Relaxed surfaces of RuSn2Ba4O10 (I4/mmm)

Miller indices refer to the conventional cell with roughly a = 4.1 Å, c = 29.6 Å. A slab's termination, or an adsorbate's site, needn't be the most stable one. Unless it was free, the lattice is the bulk crystal's, which may come from another functional.

A (001) slab (4 Ba, 10 O, 1 Ru and 2 Sn atoms, net moment 2.3 μB), relaxed in RPBE:
17
Lattice="4.1825 0 0 0 4.1825 0 0 0 28.3674" pbc="T T F"
O 0 0 7.919
Ba 2.091 2.091 8.069
Sn 0 0 9.997
O 2.091 0 10.027
O 0 2.091 10.027
O 0 0 12.147
Ba 2.091 2.091 12.202
Ru 0 0 14.184
O 2.091 0 14.184
O 0 2.091 14.184
O 0 0 16.221
Ba 2.091 2.091 16.165
O 2.091 0 18.34
O 0 2.091 18.34
Sn 0 0 18.371
Ba 2.091 2.091 20.299
O 0 0 20.448

A (001) slab with H added as an adsorbate (8 Ba, 1 H, 20 O, 2 Ru and 4 Sn atoms, net moment 3.9 μB), relaxed in RPBE with the first 24 atoms held:
35
Lattice="4.1825 4.1825 0 -4.1825 4.1825 0 0 0 28.3674" pbc="T T F"
O 0 0 6.669
O 0 4.182 6.669
Ba -2.091 2.091 6.819
Ba 2.091 2.091 6.819
Sn 0 0 8.747
Sn 0 4.182 8.747
O 0 2.091 8.777
O -2.091 4.182 8.777
O 2.091 4.182 8.777
O 0 6.274 8.777
O 0 0 10.897
O 0 4.182 10.897
Ba -2.091 2.091 10.952
Ba 2.091 2.091 10.952
Ru 0 0 12.934
O 0 2.091 12.934
O -2.091 4.182 12.934
Ru 0 4.182 12.934
O 2.091 4.182 12.934
O 0 6.274 12.934
Ba -2.091 2.091 14.915
Ba 2.091 2.091 14.915
O 0 0 14.971
O 0 4.182 14.971
Sn 0 0 16.981
Sn 0 4.182 17.233
O 0.001 2.049 17.319
O -2.134 4.182 17.318
O 2.134 4.183 17.319
O 0 6.317 17.319
Ba -2.092 2.092 19.21
Ba -2.089 6.273 19.21
O -0.001 4.183 19.339
O 0.002 8.357 20.099
H 0.001 8.36 21.073

A (001) slab (8 Ba, 20 O, 2 Ru and 4 Sn atoms, net moment 4.8 μB), relaxed in RPBE with the first 24 atoms held:
34
Lattice="4.1825 4.1825 0 -4.1825 4.1825 0 0 0 28.3674" pbc="T T F"
O 0 0 6.669
O 0 4.182 6.669
Ba -2.091 2.091 6.819
Ba 2.091 2.091 6.819
Sn 0 0 8.747
Sn 0 4.182 8.747
O 0 2.091 8.777
O -2.091 4.182 8.777
O 2.091 4.182 8.777
O 0 6.274 8.777
O 0 0 10.897
O 0 4.182 10.897
Ba -2.091 2.091 10.952
Ba 2.091 2.091 10.952
Ru 0 0 12.934
O 0 2.091 12.934
O -2.091 4.182 12.934
Ru 0 4.182 12.934
O 2.091 4.182 12.934
O 0 6.274 12.934
Ba -2.091 2.091 14.915
Ba 2.091 2.091 14.915
O 0 0 14.971
O 0 4.182 14.971
Sn 0 0 17.123
O 0.001 2.091 17.091
O -2.091 4.181 17.09
Sn 0 4.182 17.122
O 2.091 4.183 17.091
O -0.001 6.273 17.089
Ba -2.092 2.092 19.047
Ba 2.092 2.092 19.047
O 0 4.183 19.198
O 0.001 8.362 19.199

A (001) slab with OH added as an adsorbate (8 Ba, 1 H, 21 O, 2 Ru and 4 Sn atoms, net moment 5.8 μB), relaxed in RPBE with the first 24 atoms held:
36
Lattice="4.1825 4.1825 0 -4.1825 4.1825 0 0 0 28.3674" pbc="T T F"
O 0 0 6.669
O 0 4.182 6.669
Ba -2.091 2.091 6.819
Ba 2.091 2.091 6.819
Sn 0 0 8.747
Sn 0 4.182 8.747
O 0 2.091 8.777
O -2.091 4.182 8.777
O 2.091 4.182 8.777
O 0 6.274 8.777
O 0 0 10.897
O 0 4.182 10.897
Ba -2.091 2.091 10.952
Ba 2.091 2.091 10.952
Ru 0 0 12.934
O 0 2.091 12.934
O -2.091 4.182 12.934
Ru 0 4.182 12.934
O 2.091 4.182 12.934
O 0 6.274 12.934
Ba -2.091 2.091 14.915
Ba 2.091 2.091 14.915
O 0 0 14.971
O 0 4.182 14.971
O -0.212 6.275 16.803
O -2.063 3.922 17.016
O 2.121 4.439 17.024
O 0.272 2.086 17.22
Sn 0.023 4.235 17.239
Sn 0.024 8.314 17.234
O 0.003 4.412 19.235
O 0.013 8.105 19.237
Ba -1.933 2.103 19.411
Ba 2.022 2.101 19.462
O 0.031 2.076 21.25
H 0.015 1.478 22.014

A (001) slab (8 Ba, 20 O, 2 Ru and 4 Sn atoms, net moment 4.8 μB), relaxed in RPBE with the first 24 atoms held:
34
Lattice="4.1825 4.1825 0 -4.1825 4.1825 0 0 0 28.3674" pbc="T T F"
O 0 0 6.669
O 0 4.182 6.669
Ba -2.091 2.091 6.819
Ba 2.091 2.091 6.819
Sn 0 0 8.747
Sn 0 4.182 8.747
O 0 2.091 8.777
O -2.091 4.182 8.777
O 2.091 4.182 8.777
O 0 6.274 8.777
O 0 0 10.897
O 0 4.182 10.897
Ba -2.091 2.091 10.952
Ba 2.091 2.091 10.952
Ru 0 0 12.934
O 0 2.091 12.934
O -2.091 4.182 12.934
Ru 0 4.182 12.934
O 2.091 4.182 12.934
O 0 6.274 12.934
Ba -2.091 2.091 14.915
Ba 2.091 2.091 14.915
O 0 0 14.971
O 0 4.182 14.971
Sn 0.001 0.001 17.127
O 0.216 2.091 17.097
O -2.092 3.965 17.096
Sn 0.001 4.183 17.127
O 2.091 4.4 17.097
O -0.219 6.274 17.096
Ba -2.084 2.095 19.079
Ba 2.095 2.095 19.08
O -0.002 4.182 19.205
O 4.181 4.183 19.205
